Relaxed structures from a DFT study of these cases:
- bis(ethylcyclopentadienyl)ruthenium adsorbed on a full inhibitor layer of acetylacetone (enol) (bound by Hacac + OH* → C5H7O2* + H2O; 2.0 per nm²) on amorphous TiO2 with 4.1 OH per nm²
- the reaction O-H* + Ru(EtCp)2 → O-Ru(EtCp)* + EtCpH (Ru(EtCp)2 = bis(ethylcyclopentadienyl)ruthenium) at a full inhibitor layer of acetylacetone (enol) (bound by Hacac + OH* → C5H7O2* + H2O; 2.0 per nm²) on amorphous TiO2 with 4.1 OH per nm²
- bis(ethylcyclopentadienyl)ruthenium adsorbed on a full inhibitor layer of acetylacetone (enol) (bound by Hacac + OH* → C5H7O2* + H2O; 2.0 per nm²), less one molecule per cell, on amorphous TiO2 with 4.1 OH per nm²
- the reaction O-H* + Ru(EtCp)2 → O-Ru(EtCp)* + EtCpH (Ru(EtCp)2 = bis(ethylcyclopentadienyl)ruthenium) at a full inhibitor layer of acetylacetone (enol) (bound by Hacac + OH* → C5H7O2* + H2O; 2.0 per nm²), less one molecule per cell, on amorphous TiO2 with 4.1 OH per nm²

They can include metastable forms and reference structures, such as a clean host or a free molecule. Learned potentials proposed many of the starting structures, and made any amorphous part.

A slab (C29H42O78RuTi36), relaxed in r2SCAN+rVV10 with the first 47 atoms held:
186
Lattice="13 0 0 -6.5 11.2583 0 0 0 32.5" pbc="T T F"
O 7.145 3.862 6
O -3.152 5.491 6.403
O 4.19 3.112 6.476
O 3.922 0.177 6.751
Ti 8.773 4.061 6.781
O -2.293 8.465 6.923
O 9.6 2.466 7.042
Ti 5.65 3.967 7.07
Ti -2.344 6.75 7.476
Ti 3.905 1.723 7.724
O 5.365 5.664 7.66
Ti -2.189 10.043 7.885
O -0.652 6.258 7.987
Ti 9.406 1.253 8.396
O 8.118 4.448 8.43
O 4.618 8.38 8.356
O 4.009 11.092 8.418
O 5.609 2.754 8.466
O 7.615 0.843 8.588
O 2.293 1.978 8.579
O -0.467 9.516 8.633
O -3.709 9.711 8.83
Ti 5.281 6.845 9.042
O 4.681 0.531 9.054
O -3.212 6.684 9.059
O 7.301 7.459 9.077
O 1.489 4.777 9.332
O 6.505 10.214 9.358
Ti 4.756 9.804 9.48
Ti 6.247 1.338 9.596
Ti 8.244 5.801 9.605
Ti 0.101 5.889 9.558
Ti -5.105 9.102 9.731
O 9.809 2.031 9.945
O 3.756 6.204 9.909
Ti 1.299 1.832 10.098
Ti 0.307 9.35 10.187
O 2.165 9.78 10.227
O -0.526 1.768 10.281
O 6.402 5.481 10.282
O 0.693 7.411 10.531
Ti 2.87 4.807 10.566
O -1.097 5.112 10.661
O 4.293 3.589 10.766
O 5.373 8.192 10.752
O -0.17 11.157 10.923
O 1.778 0.325 10.963
O 6.783 2.566 11.098
Ti 10.976 1.424 11.196
O 8.91 5.045 11.155
O -1.403 8.976 11.223
O 1.809 3.084 11.338
O 4.425 10.721 11.255
Ti 5.798 4.243 11.443
O -4.383 8.882 11.473
Ti -2.448 4.98 11.84
Ti 2.687 10.147 11.932
O 8.896 0.753 12.119
O 10.767 3.092 12.12
O 1.92 5.521 12.094
O 4.632 5.583 12.302
Ti 1.526 7.306 12.287
Ti 5.072 7.474 12.349
O 3.127 8.112 12.278
Ti -2.773 8.633 12.329
O 0.936 9.352 12.399
O -2.466 6.789 12.534
Ti 2.149 0.015 12.727
Ti 7.574 1.863 12.684
Ti -0.664 10.473 12.676
O -2.641 10.662 12.767
O 6.802 6.941 13.016
O 11.868 1.185 13.128
Ti 1.845 3.348 13.201
O 5.537 9.007 13.334
O 6.15 3.913 13.364
O 2.152 1.597 13.547
O 6.486 0.657 13.586
O 8.401 2.915 13.849
O -2.181 4.785 13.811
O -5.6 10.389 13.781
O 3.493 10.352 13.843
Ti -1.498 3.032 13.87
O -1.18 9.032 13.855
Ti 5.423 10.781 13.871
O 0.235 3.609 13.989
O 0.627 6.945 13.976
Ti 4.705 5.016 14.143
H 0.403 6.011 14.115
O -3.831 8.179 14.093
Ti 7.268 8.321 14.052
O 3.208 4.002 14.185
Ti -2.942 6.493 14.423
O 4.352 6.836 14.422
Ti 7.455 4.214 14.962
O 8.597 5.594 15.064
O 1.364 9.211 15.156
Ti -0.341 8.267 15.279
H 7.855 0.635 15.41
O 10.772 2.423 15.429
Ti 2.872 9.971 15.509
O 5.895 5.033 15.598
O -1.644 6.952 15.56
O 6.525 8.015 15.69
O 5.261 10.894 15.711
O 8.636 0.502 15.976
Ti 4.884 7.248 16.146
H 5.684 10.145 16.163
O 7.935 3.159 16.441
H 3.096 2.985 16.521
O 3.84 8.701 16.454
O -0.936 9.73 16.467
Ti 9.453 2.236 16.609
O 3.502 5.721 16.563
H 1.662 3.959 16.738
H 5.882 1.061 16.949
O 0.516 7.556 17.054
C 2.587 3.65 17.225
C -0.308 10.274 17.439
C 3.47 4.834 17.469
H -0.561 5.193 17.523
H -2.834 6.312 17.734
C 5.738 0.394 17.804
O 10.351 3.586 17.759
H 4.665 0.37 18.007
O 10.056 0.981 18.038
C 0.989 8.264 17.987
H 2.379 3.096 18.14
O 5.322 6.911 18.067
C 0.707 9.637 18.148
C -1.483 3.425 18.259
H 7.623 6.962 18.255
C -3.157 7.072 18.428
C -0.682 4.661 18.472
H 5.009 10.165 18.506
C 11.223 1.017 18.577
C -0.992 2.167 18.634
H 2.908 7.702 18.65
H 6.273 0.794 18.664
C 4.191 4.937 18.667
C 8.492 7.407 18.712
H 0.294 4.445 18.901
C 5.001 6.031 18.943
H 1.649 6.528 19.037
C 1.874 7.591 18.991
H 1.173 10.166 18.969
H -0.011 2.105 19.081
H -1.244 5.336 19.128
C -2.317 7.918 19.214
H -1.238 7.912 19.213
C 5.182 10.995 19.195
H 4.031 4.199 19.441
H 6.232 11.035 19.48
C -4.505 8.454 19.682
H 1.787 8.044 19.979
C -3.147 8.785 19.998
H 7.62 8.924 20.11
H 4.579 10.8 20.087
C 5.511 6.282 20.323
H 6.599 6.394 20.309
H -2.653 10.824 20.303
H 10.398 3.923 20.526
Ru -3.531 6.71 20.555
H 5.1 7.234 20.673
H -0.568 9.533 20.814
H 7.773 4.35 20.871
C -2.703 9.899 20.893
H 5.225 5.494 21.017
C 9.965 4.674 21.169
H -0.315 5.503 21.239
C 8.568 4.893 21.361
C -1.355 9.662 21.56
H -3.473 10.067 21.653
C -2.309 5.597 21.991
C -0.828 5.624 22.197
H -1.387 8.756 22.169
H -1.078 10.502 22.199
C 8.417 5.954 22.307
H -0.534 6.604 22.584
C -3.277 6.383 22.696
H 7.484 6.358 22.669
H -0.632 3.54 22.773
C -0.372 4.527 23.162
H 0.708 4.558 23.316
H -3.051 7.165 23.407
H -0.859 4.637 24.133

A slab (C24H36O77RuTi36), relaxed in r2SCAN+rVV10 with the first 47 atoms held:
174
Lattice="13 0 0 -6.5 11.2583 0 0 0 30" pbc="T T F"
O 7.145 3.862 6
O -3.152 5.491 6.403
O 4.19 3.112 6.476
O 3.922 0.177 6.751
Ti 8.773 4.061 6.781
O -2.293 8.465 6.923
O 9.6 2.466 7.042
Ti 5.65 3.967 7.07
Ti -2.344 6.75 7.475
Ti 3.905 1.723 7.724
O 5.365 5.664 7.66
Ti -2.189 10.043 7.885
O -0.652 6.258 7.987
Ti 9.406 1.253 8.396
O 8.118 4.448 8.43
O 4.618 8.38 8.356
O 4.009 11.092 8.418
O 5.609 2.754 8.466
O 7.615 0.843 8.588
O 2.293 1.978 8.579
O -0.467 9.516 8.633
O -3.709 9.711 8.83
Ti 5.281 6.845 9.042
O 4.681 0.531 9.054
O -3.212 6.684 9.059
O 7.301 7.459 9.077
O 1.489 4.777 9.332
O 6.505 10.214 9.357
Ti 4.756 9.804 9.48
Ti 6.247 1.338 9.596
Ti 8.244 5.801 9.605
Ti 0.101 5.889 9.558
Ti -5.105 9.102 9.731
O 9.809 2.031 9.945
O 3.756 6.204 9.909
Ti 1.299 1.832 10.098
Ti 0.307 9.35 10.187
O 2.165 9.78 10.227
O -0.526 1.768 10.281
O 6.402 5.481 10.282
O 0.693 7.411 10.531
Ti 2.87 4.807 10.566
O -1.097 5.112 10.661
O 4.293 3.589 10.766
O 5.373 8.192 10.752
O -0.17 11.157 10.923
O 1.778 0.325 10.963
O 6.779 2.566 11.095
Ti 10.99 1.433 11.199
O 8.902 5.034 11.154
O -1.406 8.993 11.243
O 1.803 3.084 11.345
O 4.38 10.743 11.257
Ti 5.802 4.263 11.445
O -4.401 8.788 11.444
Ti -2.452 4.957 11.836
Ti 2.681 10.109 11.944
O 1.939 5.523 12.099
O 8.778 0.71 12.179
O 10.701 3.062 12.162
O 4.648 5.581 12.307
Ti 1.504 7.302 12.305
O 3.111 8.141 12.329
Ti -2.829 8.587 12.331
Ti 5.077 7.502 12.367
O 0.927 9.342 12.402
O -2.46 6.77 12.515
Ti -0.746 10.387 12.635
Ti 2.16 0.094 12.741
Ti 7.462 1.815 12.678
O -2.692 10.615 12.756
O 6.793 6.972 12.964
O 11.929 1.201 13.103
Ti 1.878 3.405 13.215
O 5.52 9.057 13.331
O 6.278 3.938 13.352
O 6.266 0.711 13.484
O 2.202 1.664 13.591
O -5.543 10.381 13.705
O -2.179 4.779 13.793
Ti -1.452 3.023 13.89
O 0.534 6.88 13.918
O -1.172 9.03 13.874
Ti 5.463 10.823 13.93
O 0.274 3.666 13.986
H 0.292 5.945 14.028
Ti 7.29 8.356 13.994
O 3.531 10.492 14.018
O 8.347 2.647 14.113
Ti 4.744 5.04 14.15
O -3.805 8.173 14.063
O 3.228 4.079 14.236
Ti -2.94 6.462 14.419
O 4.406 6.835 14.441
H 7.128 0.371 14.915
Ti 7.422 4.219 15.049
O 8.538 5.601 15.012
O 1.384 9.007 15.185
Ti -0.327 8.229 15.31
O 10.756 2.468 15.394
O 7.88 0.376 15.543
O -1.696 6.933 15.571
O 6.575 8.03 15.598
Ti 2.725 10.077 15.606
O 5.853 4.9 15.66
O 5.749 11.126 15.696
Ti 9.025 1.923 15.778
Ti 4.883 7.426 16.153
H 6.302 10.535 16.233
O 3.924 8.901 16.436
O -0.935 9.757 16.408
O 8.067 3.214 16.531
H 2.322 3.612 16.642
O 3.441 6.083 16.695
O 9.823 0.394 16.811
H 10.799 0.388 16.785
H 5.496 0.994 16.827
H -3.188 9.966 16.818
O 0.387 7.558 17.135
H 1.304 4.868 17.32
C -4.091 10.206 17.359
C -0.341 10.314 17.398
H 2.48 1.181 17.509
C 2.199 4.271 17.508
C 3.39 5.17 17.576
C 1.97 0.255 17.734
C 5.693 0.432 17.74
H 7.965 8.202 17.693
C -5.063 9.271 17.824
O 5.622 6.897 17.9
H -0.598 1.749 17.986
C 0.867 8.281 18.056
C 0.63 9.667 18.16
H 4.747 0.343 18.288
C 0.717 0.145 18.421
H 6.417 0.965 18.355
H 2.079 3.668 18.406
C 6.891 10.004 18.468
C 4.382 5.002 18.553
C 5.449 5.883 18.669
H 2.757 7.642 18.745
C -0.146 1.282 18.873
H 6.006 9.571 18.911
H 1.076 10.204 18.986
C 1.719 7.616 19.093
H 7.422 5.405 19.24
H 1.428 6.573 19.207
H 0.485 2.054 19.324
H 4.291 4.19 19.261
H 11.041 0.198 19.376
Ru -4.251 10.319 19.545
C 6.491 5.713 19.727
C 11.758 0.873 19.849
H 2.739 2.295 20.079
H 1.669 8.131 20.051
H -1.723 8.967 20.112
H 11.205 1.746 20.199
H 6.684 6.674 20.208
H 4.688 0.364 20.541
H 6.213 4.966 20.467
C -2.522 9.503 20.602
H 12.183 0.361 20.716
C -2.576 10.914 20.821
C 2.886 2.464 21.149
H -3.978 7.886 21.128
C -3.717 8.934 21.137
H 3.962 2.523 21.33
H 2.45 3.427 21.416
C -3.805 11.23 21.486
C -4.506 9.997 21.678
C 2.255 1.327 21.944
H 1.164 1.386 21.874
H -5.472 9.892 22.15
H 2.499 1.447 23.007

A slab (C24H36O77RuTi36), relaxed in r2SCAN+rVV10 with the first 47 atoms held:
174
Lattice="13 0 0 -6.5 11.2583 0 0 0 30" pbc="T T F"
O 7.145 3.862 6
O -3.152 5.491 6.403
O 4.19 3.112 6.476
O 3.922 0.177 6.751
Ti 8.773 4.061 6.781
O -2.293 8.465 6.923
O 9.6 2.466 7.042
Ti 5.65 3.967 7.07
Ti -2.344 6.75 7.475
Ti 3.905 1.723 7.724
O 5.365 5.664 7.66
Ti -2.189 10.043 7.885
O -0.652 6.258 7.987
Ti 9.406 1.253 8.396
O 8.118 4.448 8.43
O 4.618 8.38 8.356
O 4.009 11.092 8.418
O 5.609 2.754 8.466
O 7.615 0.843 8.588
O 2.293 1.978 8.579
O -0.467 9.516 8.633
O -3.709 9.711 8.83
Ti 5.281 6.845 9.042
O 4.681 0.531 9.054
O -3.212 6.684 9.059
O 7.301 7.459 9.077
O 1.489 4.777 9.332
O 6.505 10.214 9.357
Ti 4.756 9.804 9.48
Ti 6.247 1.338 9.596
Ti 8.244 5.801 9.605
Ti 0.101 5.889 9.558
Ti -5.105 9.102 9.731
O 9.809 2.031 9.945
O 3.756 6.204 9.909
Ti 1.299 1.832 10.098
Ti 0.307 9.35 10.187
O 2.165 9.78 10.227
O -0.526 1.768 10.281
O 6.402 5.481 10.282
O 0.693 7.411 10.531
Ti 2.87 4.807 10.566
O -1.097 5.112 10.661
O 4.293 3.589 10.766
O 5.373 8.192 10.752
O -0.17 11.157 10.923
O 1.778 0.325 10.963
O 6.787 2.568 11.085
Ti 10.989 1.436 11.2
O 8.909 5.044 11.158
O 1.803 3.083 11.345
O -1.401 8.992 11.272
O 4.383 10.745 11.26
Ti 5.806 4.255 11.438
O -4.405 8.777 11.442
Ti -2.447 4.964 11.843
Ti 2.678 10.11 11.949
O 1.941 5.524 12.099
O 8.781 0.712 12.178
O 10.706 3.068 12.163
O 4.658 5.582 12.296
Ti 1.505 7.304 12.306
O 3.116 8.138 12.325
Ti -2.848 8.592 12.336
Ti 5.082 7.497 12.368
O 0.929 9.344 12.405
O -2.449 6.778 12.529
Ti -0.747 10.389 12.644
Ti 2.154 0.093 12.745
Ti 7.464 1.821 12.674
O -2.702 10.603 12.763
O 6.8 6.974 12.988
O 11.931 1.201 13.111
Ti 1.877 3.403 13.214
O 6.286 3.933 13.34
O 5.53 9.053 13.331
O 6.258 0.728 13.473
O 2.2 1.66 13.597
O -5.543 10.384 13.719
O -2.172 4.783 13.803
Ti -1.452 3.023 13.894
O 0.512 6.889 13.906
O -1.139 9.098 13.949
Ti 5.443 10.811 13.918
O 0.274 3.662 13.987
H 0.277 5.954 14.025
Ti 7.287 8.357 14.025
O 3.524 10.468 14.002
O 8.359 2.654 14.103
Ti 4.752 5.038 14.134
O -3.804 8.181 14.068
O 3.242 4.071 14.212
Ti -2.93 6.467 14.428
O 4.425 6.839 14.417
H 7.137 0.351 14.887
Ti 7.432 4.22 15.04
O 8.547 5.603 15.018
O 1.439 8.955 15.175
Ti -0.294 8.244 15.341
O 10.757 2.447 15.392
O 7.901 0.352 15.499
O 5.862 4.913 15.641
O -1.699 6.968 15.577
O 6.57 8.061 15.642
Ti 2.745 10.05 15.614
O 5.684 11.012 15.711
Ti 9.022 1.91 15.768
H 1.35 0.489 16.181
Ti 4.867 7.381 16.154
H 6.076 10.254 16.176
O 8.056 3.2 16.518
H 2.21 3.507 16.504
O 3.942 8.872 16.451
O 3.358 6.068 16.581
O -0.72 9.737 16.57
O 9.801 0.39 16.826
H 10.775 0.394 16.822
H 3.869 0.997 16.871
H 1.2 4.887 16.939
O 0.452 7.391 17.093
C 1.681 0.762 17.169
H 6.009 0.98 17.197
H -2.929 8.432 17.224
C 2.03 4.264 17.273
C 3.26 5.096 17.392
C 3.025 1.04 17.54
C 0.031 10.189 17.509
H 7.453 8.2 17.754
O 5.525 6.738 17.872
C 6.252 0.306 18.015
C 1.038 8.018 18.016
C 1.015 9.426 18.132
H 1.789 3.738 18.193
C -3.404 8.642 18.169
C 0.86 0.934 18.323
C 4.259 4.806 18.337
H -0.212 0.806 18.366
C 5.357 5.632 18.517
C -4.794 8.526 18.451
H 7.104 0.697 18.571
H 5.383 0.246 18.676
Ru -4.183 10.614 18.743
C 3.035 1.393 18.926
H 7.313 4.968 18.891
H 1.57 9.878 18.943
H 4.152 3.927 18.955
H 1.472 6.192 19.045
H 2.821 7.346 18.952
C 1.741 7.244 19.09
C 1.691 1.325 19.423
C -2.75 9.085 19.356
H 3.898 1.68 19.51
C 6.445 5.288 19.477
H -1.688 9.248 19.465
C -4.998 8.902 19.813
H 6.751 6.171 20.039
H 6.159 4.482 20.15
H 1.497 7.648 20.073
H 0.156 3.501 20.184
H 7.052 8.925 20.33
C -3.733 9.252 20.387
H 1.82 3.802 20.69
C 1.231 1.711 20.791
C 0.927 3.208 20.9
H 0.338 1.133 21.045
H 4.171 0.154 21.436
H 1.998 1.439 21.523
H -1.346 9.976 21.714
C -3.488 9.626 21.814
H 0.578 3.469 21.901
C -2.255 10.496 22.024
H -4.375 10.138 22.199
H -3.386 8.709 22.408
H -2.139 10.766 23.075

A slab (C24H36O77RuTi36), relaxed in r2SCAN+rVV10 with the first 47 atoms held:
174
Lattice="13 0 0 -6.5 11.2583 0 0 0 30" pbc="T T F"
O 7.145 3.862 6
O -3.152 5.491 6.403
O 4.19 3.112 6.476
O 3.922 0.177 6.751
Ti 8.773 4.061 6.781
O -2.293 8.465 6.923
O 9.6 2.466 7.042
Ti 5.65 3.967 7.069
Ti -2.344 6.75 7.475
Ti 3.905 1.723 7.724
O 5.365 5.664 7.66
Ti -2.189 10.043 7.885
O -0.652 6.258 7.987
Ti 9.406 1.253 8.396
O 8.118 4.448 8.43
O 4.618 8.38 8.356
O 4.009 11.092 8.418
O 5.609 2.754 8.466
O 7.615 0.843 8.588
O 2.293 1.978 8.579
O -0.467 9.516 8.633
O -3.709 9.711 8.83
Ti 5.281 6.845 9.042
O 4.681 0.531 9.054
O -3.212 6.684 9.059
O 7.301 7.459 9.077
O 1.489 4.777 9.332
O 6.505 10.214 9.357
Ti 4.756 9.804 9.48
Ti 6.247 1.338 9.596
Ti 8.244 5.801 9.605
Ti 0.101 5.889 9.558
Ti -5.105 9.102 9.731
O 9.809 2.031 9.945
O 3.756 6.204 9.909
Ti 1.299 1.832 10.098
Ti 0.307 9.35 10.187
O 2.165 9.78 10.227
O -0.526 1.768 10.281
O 6.402 5.481 10.282
O 0.693 7.411 10.531
Ti 2.87 4.807 10.566
O -1.097 5.112 10.661
O 4.293 3.589 10.766
O 5.373 8.192 10.752
O -0.17 11.157 10.923
O 1.778 0.325 10.963
O 6.779 2.566 11.095
Ti 10.99 1.434 11.199
O 8.901 5.033 11.154
O -1.407 8.994 11.243
O 1.803 3.084 11.345
O 4.381 10.742 11.259
Ti 5.802 4.261 11.444
O -4.401 8.791 11.444
Ti -2.453 4.958 11.835
Ti 2.681 10.109 11.944
O 1.941 5.523 12.1
O 8.778 0.71 12.178
O 10.699 3.063 12.161
O 4.65 5.581 12.306
Ti 1.505 7.303 12.305
O 3.113 8.141 12.33
Ti -2.83 8.588 12.332
Ti 5.08 7.502 12.369
O 0.927 9.342 12.401
O -2.464 6.771 12.514
Ti -0.745 10.387 12.635
Ti 2.158 0.09 12.741
Ti 7.462 1.815 12.678
O -2.693 10.616 12.757
O 6.795 6.972 12.972
O 11.931 1.203 13.098
Ti 1.878 3.403 13.214
O 5.52 9.051 13.341
O 6.276 3.935 13.351
O 6.266 0.71 13.485
O 2.201 1.661 13.59
O -5.545 10.379 13.71
O -2.175 4.781 13.79
Ti -1.449 3.023 13.888
O 0.536 6.884 13.919
O -1.175 9.028 13.873
Ti 5.463 10.824 13.926
O 0.277 3.667 13.986
H 0.298 5.948 14.032
Ti 7.287 8.352 14.011
O 3.529 10.494 14.015
O 8.346 2.648 14.113
Ti 4.745 5.036 14.147
O -3.807 8.173 14.066
O 3.23 4.075 14.234
Ti -2.94 6.461 14.418
O 4.41 6.833 14.439
H 7.127 0.377 14.916
Ti 7.421 4.219 15.048
O 8.538 5.599 15.005
O 1.371 9.021 15.182
Ti -0.335 8.232 15.314
O 10.754 2.472 15.389
O 7.88 0.382 15.544
O -1.694 6.929 15.572
O 6.581 8.027 15.622
Ti 2.721 10.08 15.602
O 5.851 4.902 15.659
O 5.747 11.132 15.687
Ti 9.026 1.927 15.778
Ti 4.88 7.418 16.151
H 6.367 10.603 16.215
O 3.914 8.892 16.423
O -0.967 9.747 16.418
O 8.067 3.218 16.53
H 2.204 3.7 16.554
O 3.414 6.088 16.676
O 9.83 0.396 16.806
H 10.806 0.399 16.776
H 5.511 1.006 16.815
H -3.499 9.981 16.836
O 0.398 7.568 17.137
H 2.53 1.333 17.318
H 1.246 4.919 17.368
C -0.356 10.319 17.389
C -4.331 10.385 17.395
C 2.135 4.294 17.471
C 3.345 5.167 17.546
C 5.674 0.435 17.729
C 1.924 0.509 17.662
O 5.595 6.866 17.904
C 0.887 8.304 18.043
H 7.502 8.559 17.973
C -5.385 9.631 18.003
C 0.641 9.689 18.136
H 4.706 0.349 18.24
H 2.046 3.629 18.328
C 0.718 0.609 18.425
H 6.377 0.96 18.373
C 4.335 4.97 18.52
H 4.667 9.979 18.544
C 6.707 10.543 18.643
C 5.413 5.835 18.651
H 2.797 7.709 18.718
H 0.255 1.527 18.756
H 1.098 10.239 18.947
C 1.763 7.66 19.074
H 4.235 4.145 19.211
H 7.381 5.311 19.19
H 1.497 6.612 19.197
C 5.425 10.16 19.316
Ru -4.326 10.708 19.561
C 6.46 5.62 19.695
H 11.153 0.873 19.794
H 5.572 9.197 19.817
H 1.71 8.179 20.03
H -1.626 9.657 19.953
H 6.672 6.562 20.205
C 4.906 11.198 20.301
H 1.964 2.705 20.366
H 6.176 4.856 20.415
C -2.467 10.057 20.5
H 4.463 0.995 20.564
C 3.81 0.175 20.821
H 4.002 10.842 20.799
H -3.683 8.233 20.951
C -3.556 9.302 21.031
H 12.156 0.161 21.063
C 2.314 2.794 21.396
H 3.388 2.989 21.371
C 2.581 0.281 21.549
C -4.448 10.214 21.675
H 1.833 3.658 21.856
C 2.003 1.516 22.164
H -5.37 9.955 22.176
H 0.92 1.391 22.251
H 2.382 1.608 23.19

A slab (C10H18O77Ti36), relaxed in r2SCAN+rVV10 with the first 47 atoms held:
141
Lattice="13 0 0 -6.5 11.2583 0 0 0 27.5" pbc="T T F"
O 7.145 3.862 6
O -3.152 5.491 6.403
O 4.19 3.112 6.476
O 3.922 0.177 6.751
Ti 8.773 4.061 6.781
O -2.293 8.465 6.923
O 9.6 2.466 7.042
Ti 5.65 3.967 7.069
Ti -2.344 6.75 7.476
Ti 3.905 1.723 7.724
O 5.365 5.664 7.66
Ti -2.189 10.043 7.885
O -0.652 6.258 7.987
Ti 9.406 1.253 8.396
O 8.118 4.448 8.43
O 4.618 8.38 8.356
O 4.009 11.092 8.418
O 5.609 2.754 8.466
O 7.615 0.843 8.588
O 2.293 1.978 8.579
O -0.467 9.516 8.633
O -3.709 9.711 8.83
Ti 5.281 6.845 9.042
O 4.681 0.531 9.054
O -3.212 6.684 9.059
O 7.301 7.459 9.077
O 1.489 4.777 9.332
O 6.505 10.214 9.357
Ti 4.756 9.804 9.48
Ti 6.247 1.338 9.596
Ti 8.244 5.801 9.605
Ti 0.101 5.889 9.558
Ti -5.105 9.102 9.731
O 9.809 2.031 9.945
O 3.756 6.204 9.909
Ti 1.299 1.832 10.098
Ti 0.307 9.35 10.187
O 2.165 9.78 10.227
O -0.526 1.768 10.281
O 6.402 5.481 10.282
O 0.693 7.411 10.531
Ti 2.87 4.807 10.566
O -1.097 5.112 10.661
O 4.293 3.589 10.766
O 5.373 8.192 10.752
O -0.17 11.157 10.923
O 1.778 0.325 10.963
O 6.779 2.567 11.093
Ti 10.99 1.433 11.198
O 8.902 5.033 11.155
O -1.405 8.991 11.246
O 1.802 3.086 11.342
O 4.38 10.743 11.258
Ti 5.802 4.262 11.445
O -4.4 8.782 11.44
Ti -2.453 4.957 11.836
Ti 2.68 10.11 11.944
O 1.943 5.522 12.1
O 8.778 0.709 12.175
O 10.704 3.062 12.16
O 4.657 5.588 12.313
Ti 1.505 7.304 12.305
O 3.115 8.14 12.336
Ti -2.832 8.588 12.33
Ti 5.081 7.508 12.371
O 0.928 9.339 12.401
O -2.46 6.77 12.516
Ti -0.747 10.385 12.638
Ti 2.16 0.099 12.741
Ti 7.46 1.812 12.676
O -2.693 10.615 12.752
O 6.793 6.985 12.991
O 11.932 1.2 13.109
Ti 1.878 3.416 13.212
O 6.284 3.936 13.348
O 5.515 9.066 13.333
O 6.268 0.709 13.485
O 2.199 1.673 13.584
O -5.543 10.385 13.701
O -2.19 4.775 13.793
Ti -1.453 3.025 13.889
O 0.533 6.881 13.914
O -1.171 9.038 13.883
Ti 5.45 10.824 13.933
O 0.273 3.674 13.979
H 0.299 5.945 14.03
Ti 7.29 8.374 14.015
O 3.518 10.491 14.022
O 8.349 2.636 14.114
O -3.808 8.177 14.061
O 3.235 4.086 14.229
Ti 4.754 5.041 14.154
Ti -2.946 6.463 14.416
O 4.43 6.838 14.464
H 7.121 0.369 14.926
Ti 7.431 4.211 15.045
O 8.532 5.605 15.008
O 1.373 9.012 15.186
Ti -0.336 8.223 15.318
O 10.762 2.446 15.386
O 7.869 0.372 15.559
O -1.698 6.923 15.566
O 6.577 8.119 15.642
Ti 2.715 10.072 15.613
O 5.864 4.883 15.661
O 5.737 11.046 15.719
Ti 9.028 1.914 15.78
H 6.136 10.271 16.147
Ti 4.894 7.425 16.177
O 3.905 8.88 16.449
O 8.082 3.213 16.53
O -0.941 9.707 16.467
H 2.489 3.513 16.633
O 3.491 6.041 16.726
O 9.812 0.386 16.822
H 10.787 0.38 16.821
H 5.496 0.938 16.969
O 0.422 7.497 17.106
H 1.419 4.706 17.343
C 2.344 4.15 17.511
C -0.319 10.239 17.453
C 3.493 5.101 17.582
C 5.72 0.345 17.855
O 5.674 6.892 17.903
C 0.915 8.2 18.034
C 0.683 9.586 18.165
H 4.794 0.249 18.43
H 2.264 3.523 18.397
H 6.462 0.857 18.464
C 4.511 4.942 18.531
C 5.558 5.849 18.642
H 2.812 7.603 18.736
H 1.141 10.104 18.996
H 7.55 5.357 19.105
H 1.516 6.464 19.123
C 1.77 7.519 19.058
H 4.471 4.104 19.212
C 6.647 5.656 19.645
H 1.68 7.993 20.034
H 6.867 6.601 20.143
H 6.403 4.889 20.377
